Relaxed point defects in C3N10Sc6 (R-3m)

Each is one defect in a periodic cell, named by the atoms that it adds and removes. Nearby atoms may have rearranged, and its site needn't be the most stable one. Unless it was free, the lattice is the bulk crystal's, which may come from another functional.

One interstitial He atom (C36HeN120Sc72), relaxed in r2SCAN with the lattice free:
229
Lattice="-9.7285 -5.6167 -0.0013 0.0001 -11.2335 0.0013 0.0041 -3.7475 25.0283" pbc="T T T"
C -8.121 -14.028 -0.001
C -0.014 -11.226 0.006
C -8.117 -8.418 -0.003
C -1.635 -8.411 -0.002
C -1.639 -2.802 -0.002
N -7.987 -14.108 1.21
N -5.023 -14.106 1.196
N -6.503 -11.218 1.205
N -0.018 -11.219 1.223
N -3.26 -11.057 1.206
N -8.266 -8.486 1.207
N -4.742 -8.49 1.197
N -1.778 -8.49 1.208
N -3.261 -5.602 1.204
N -6.508 -5.44 1.205
N -0.019 -5.439 1.194
N -1.499 -2.87 1.209
Sc -8.127 -15.901 2.49
Sc -6.5 -13.086 2.482
Sc -8.123 -10.287 2.478
Sc -4.887 -10.282 2.481
Sc -1.638 -10.284 2.489
Sc -3.263 -7.47 2.482
Sc -4.878 -4.666 2.479
Sc -1.641 -4.67 2.481
Sc -0.018 -1.855 2.491
N -6.5 -14.96 3.64
N -8.003 -12.082 3.6
N -5.008 -12.079 3.605
N -1.519 -12.081 3.609
N -6.508 -9.488 3.599
N -0.021 -9.488 3.608
N -3.266 -9.343 3.64
N -8.251 -6.465 3.611
N -4.762 -6.462 3.6
N -1.766 -6.465 3.603
N -3.262 -3.872 3.599
N -0.019 -3.734 3.639
C -8.115 -12.165 4.842
C -4.868 -12.164 4.844
C -6.494 -9.353 4.842
C -8.113 -6.548 4.85
C -4.873 -6.547 4.842
C -1.626 -6.549 4.843
C -3.249 -3.737 4.842
C -6.49 -14.971 4.885
C -1.63 -12.164 4.851
C -3.252 -9.354 4.885
C -0.007 -9.354 4.85
C -0.007 -3.742 4.885
N -9.722 -14.829 6.037
N -8.234 -12.253 6.03
N -4.724 -12.252 6.029
N -1.747 -12.251 6.038
N -6.48 -9.21 6.03
N -7.969 -6.634 6.035
N -4.992 -6.635 6.03
N -1.481 -6.636 6.027
N -3.236 -3.594 6.03
N -6.48 -14.983 6.079
N -9.723 -9.366 6.077
N -3.237 -9.366 6.079
Sc -8.09 -14.052 7.486
Sc -4.872 -14.053 7.487
Sc -9.724 -11.223 7.485
Sc -3.238 -11.223 7.487
Sc -8.115 -8.436 7.486
Sc -4.848 -8.436 7.485
Sc -1.63 -8.436 7.487
Sc -6.481 -5.606 7.486
Sc -1.605 -2.82 7.486
N -9.724 -13.109 8.588
N -3.238 -13.11 8.589
N -6.481 -7.493 8.588
N -7.991 -15.854 8.662
N -6.48 -13.238 8.662
N -8.214 -10.238 8.661
N -4.749 -10.237 8.662
N -1.728 -10.237 8.663
N -9.724 -7.621 8.661
N -3.239 -7.621 8.662
N -4.97 -4.62 8.661
N -1.506 -4.621 8.662
Sc -9.724 -15.03 9.908
Sc -8.062 -12.149 9.909
Sc -4.902 -12.15 9.909
Sc -1.576 -12.15 9.91
Sc -6.482 -9.413 9.909
Sc -8.145 -6.533 9.908
Sc -4.819 -6.533 9.908
Sc -1.659 -6.532 9.909
Sc -3.239 -3.796 9.909
Sc -6.481 -14.982 9.972
Sc -9.724 -9.365 9.971
Sc -3.239 -9.365 9.972
N -9.724 -16.854 11.169
N -8.113 -14.039 11.23
N -4.85 -14.04 11.231
N -9.724 -11.248 11.23
N -6.481 -11.237 11.169
N -3.239 -11.249 11.231
N -8.093 -8.423 11.23
N -4.87 -8.423 11.23
N -1.607 -8.423 11.231
N -6.482 -5.632 11.229
N -3.239 -5.62 11.169
N -1.627 -2.806 11.23
Sc -8.103 -15.918 12.503
Sc -9.724 -13.109 12.502
Sc -6.482 -13.109 12.503
Sc -3.238 -13.109 12.504
Sc -8.103 -10.3 12.504
Sc -4.86 -10.301 12.503
Sc -1.617 -10.301 12.503
Sc -9.724 -7.493 12.503
Sc -6.482 -7.493 12.502
Sc -3.239 -7.492 12.503
Sc -4.86 -4.684 12.502
Sc -1.617 -4.684 12.504
N -8.093 -17.796 13.778
N -9.725 -14.97 13.776
N -6.482 -14.981 13.838
N -3.238 -14.969 13.778
N -8.114 -12.178 13.777
N -4.85 -12.179 13.777
N -1.628 -12.18 13.778
N -9.725 -9.364 13.841
N -6.482 -9.352 13.777
N -3.239 -9.365 13.838
N -4.871 -6.562 13.777
N -1.607 -6.562 13.778
Sc -9.725 -16.855 15.036
Sc -6.483 -11.236 15.036
Sc -3.238 -5.619 15.035
Sc -6.48 -16.806 15.096
Sc -8.062 -14.07 15.096
Sc -4.902 -14.068 15.096
Sc -1.578 -14.068 15.101
Sc -9.725 -11.191 15.099
Sc -3.24 -11.189 15.097
Sc -8.142 -8.451 15.099
Sc -4.818 -8.451 15.096
Sc -1.658 -8.453 15.096
N -8.213 -15.982 16.344
N -4.75 -15.979 16.344
N -6.484 -12.982 16.344
N -7.987 -10.367 16.35
N -4.971 -10.363 16.344
N -1.509 -10.365 16.344
N -3.238 -7.365 16.344
N -3.243 -13.107 16.42
N 0.003 -12.974 16.352
N -6.479 -7.49 16.419
N 0.003 -7.496 16.42
N -1.735 -4.751 16.35
Sc -8.108 -17.772 17.523
Sc -3.253 -14.993 17.524
Sc -8.087 -12.178 17.523
Sc -4.876 -12.164 17.521
Sc -1.614 -12.155 17.524
Sc -6.47 -9.377 17.523
Sc 0.003 -9.382 17.521
Sc -1.636 -6.561 17.523
Sc -4.846 -6.547 17.52
He 0.001 -3.747 17.973
N -6.488 -11.233 18.933
N 0.003 -11.243 18.934
N -3.235 -5.616 18.932
N -6.463 -16.984 18.97
N -8.228 -13.996 18.97
N -4.759 -13.962 18.97
N -1.838 -13.918 19.024
N -3.26 -11.367 18.97
N -1.497 -8.381 18.969
N -7.887 -8.303 19.022
N -4.966 -8.344 18.97
N 0.003 -5.872 19.023
C -6.493 -11.232 20.127
C -0.002 -11.242 20.128
C -3.239 -5.616 20.126
C -6.478 -16.841 20.158
C -8.105 -14.057 20.158
C -4.881 -14.042 20.157
C -1.669 -14.017 20.203
C -3.254 -11.225 20.158
C -8.065 -8.402 20.2
C -4.853 -8.424 20.158
C -1.629 -8.441 20.157
C -0.002 -5.671 20.202
N -6.495 -16.708 21.402
N -7.988 -14.113 21.402
N -4.994 -14.117 21.4
N -1.506 -14.113 21.438
N -6.497 -11.232 21.372
N -0.006 -11.24 21.374
N -3.247 -11.091 21.401
N -8.235 -8.497 21.434
N -4.748 -8.5 21.402
N -1.754 -8.496 21.4
N -3.244 -5.615 21.372
N -0.007 -5.477 21.436
Sc -8.11 -15.912 22.524
Sc -4.875 -15.914 22.523
Sc -6.491 -13.111 22.524
Sc -0.006 -13.109 22.545
Sc -8.116 -10.297 22.542
Sc -4.867 -10.297 22.524
Sc -1.631 -10.296 22.523
Sc -3.25 -7.494 22.523
Sc -1.626 -4.681 22.543
N -8.251 -17.697 23.817
N -3.259 -15.144 23.817
N -6.492 -14.979 23.799
N -7.965 -12.097 23.816
N -5.004 -12.094 23.802
N -1.489 -12.08 23.817
N -6.482 -9.527 23.816
N -0.007 -9.517 23.803
N -3.249 -9.363 23.798
N -4.736 -6.477 23.801
N -1.775 -6.48 23.815
N -0.006 -3.746 23.817
C -4.878 -17.782 25.013
C -6.495 -14.973 25.016
C -3.257 -14.975 25.026
C -4.871 -12.166 25.014
C -6.493 -9.358 25.025
C -3.253 -9.356 25.015
C -0.011 -9.351 25.012
